Relaxed crystal structures

HfN (Fm-3m), no spin, relaxed in r2SCAN:
{"group": "Fm-3m", "cell": {"a": 4.525}, "sites": [["Hf", "4a", 0, 0, 0], ["N", "4b", 0.5, 0.5, 0.5]]}

ZnHfN2 (R-3m), no spin, relaxed in r2SCAN:
{"group": "R-3m", "cell": {"a": 3.205, "c": 15.01}, "sites": [["Zn", "3a", 0, 0, 0], ["Hf", "3b", 0, 0, 0.5], ["N", "6c", 0, 0, 0.2452]]}

MgHfN2 (R-3m), no spin, relaxed in r2SCAN:
{"group": "R-3m", "cell": {"a": 3.182, "c": 15.35}, "sites": [["Mg", "3a", 0, 0, 0], ["Hf", "3b", 0, 0, 0.5], ["N", "6c", 0, 0, 0.2456]]}

Hf5MoN6 (C2/m), relaxed in PBEsol:
{"group": "C2/m", "cell": {"a": 5.476, "b": 9.495, "c": 5.46, "beta": 109.37}, "sites": [["Hf", "2a", 0, 0, 0], ["Hf", "4g", 0, 0.3398, 0], ["Hf", "4h", 0, 0.1663, 0.5], ["Mo", "2d", 0, 0.5, 0.5], ["N", "4i", 0.2446, 0, 0.7481], ["N", "8j", 0.2463, 0.17, 0.2463]]}
